Crystal record: CoZnCr4S8 (F-43m)

This crystal was modelled from CuZnCr4S8 (F-43m; itself a constructed crystal) by replacing Cu by Co.

The geometry is from r2SCAN (our DFT code, 500 eV cutoff) under symmetry constraints. Values from the hybrid HSE06 (our DFT code) follow a separate relaxation.

Computing times, on virtual CPUs of a shared AMD EPYC server
Method | k-points | One run
r2SCAN (our DFT code) | 6×6×6 | 3.1 min on 1 CPU
r2SCAN (our DFT code, second run) | 6×6×6 | 1.7 min on 1 CPU
HSE06 (our DFT code) | 6×6×6 | 1.7 min on 16 CPUs
HISS (our DFT code) | 6×6×6 | 2 min on 16 CPUs
HSE06 (VASP) | 6×6×6 | not given
PBEsol+DMFT (w2dynamics) | 6×6×6 | not given
One run is the wall time to compute the 14-atom cell from scratch, at fixed geometry with those k-points, plus any analysis of its bands, orbitals and charges, which differs between methods. HSE06 (VASP) takes its exact exchange from every second k-point along each axis. DMFT's k-points and times are for primitive cells, which can have fewer atoms, and one run covers its bands and all the iterations of its loop.

The formation energy's elemental references include the S8 molecule. Bulk CoZnCr4S8 was computed with parallel spins. At its relaxed geometry under PBEsol, one antiparallel start ends about 55 meV per magnetic atom higher, and no other order was tried. That test may not hold for r2SCAN, which finds much larger moments.

The crystal is cubic (F-43m). Its primitive cell in extended XYZ format, in Å:
14
Lattice="0 4.9928 4.9928 4.9928 0 4.9928 4.9928 4.9928 0" pbc="T T T"
S 3.839 6.147 3.839
S 3.839 3.839 6.147
S 6.147 6.147 6.147
S 6.147 3.839 3.839
S 3.664 1.329 3.664
S 3.664 3.664 1.329
S 1.329 1.329 1.329
S 1.329 3.664 3.664
Cr 6.24 3.746 6.24
Cr 6.24 6.24 3.746
Cr 3.746 3.746 3.746
Cr 3.746 6.24 6.24
Co 0 0 0
Zn 7.489 7.489 7.489

Property | Method and value
Band gap (eV) | r2SCAN gives 0.88, HSE06 gives 1.89
Formation energy (eV/atom) | r2SCAN gives −1.013, HSE06 gives −1.068
Spin moment per atom (μB) | r2SCAN gives 1.07, HSE06 gives 1.07
Volume per atom (Å³) | r2SCAN gives 17.78, HSE06 gives 17.94

In r2SCAN the valence edge is mainly S p; the conduction edge is mainly Co d. optPBE-vdW typically makes a semiconductor's gap 1.0 eV too narrow. OptPBE-vdW in the program VASP disagrees on the band gap, giving 0.00 eV. LDA in the program Quantum ESPRESSO disagrees on the band gap, giving 0.00 eV. Local-orbital LDA in the program CP2K has no result, as it didn't converge within the allowed steps. Dynamical mean-field theory (PBEsol+DMFT in w2dynamics; U = 7.3 eV and J = 0.88 eV on Co d; U = 4.5 eV and J = 0.7 eV on Cr d; a static U of 3 eV on S p) describes the paramagnet at 600 K. Such results depend on U and J, and a gap is typically 0.6 eV off. The paramagnet is an insulator, whose states are 55% Cr and Co d just below the gap and 66% just above. It has a gap of about 1.3 eV and unscreened d moments of up to 3.1 μB.

At 0 K, PBEsol in our DFT code finds no imaginary vibration at the zone centre.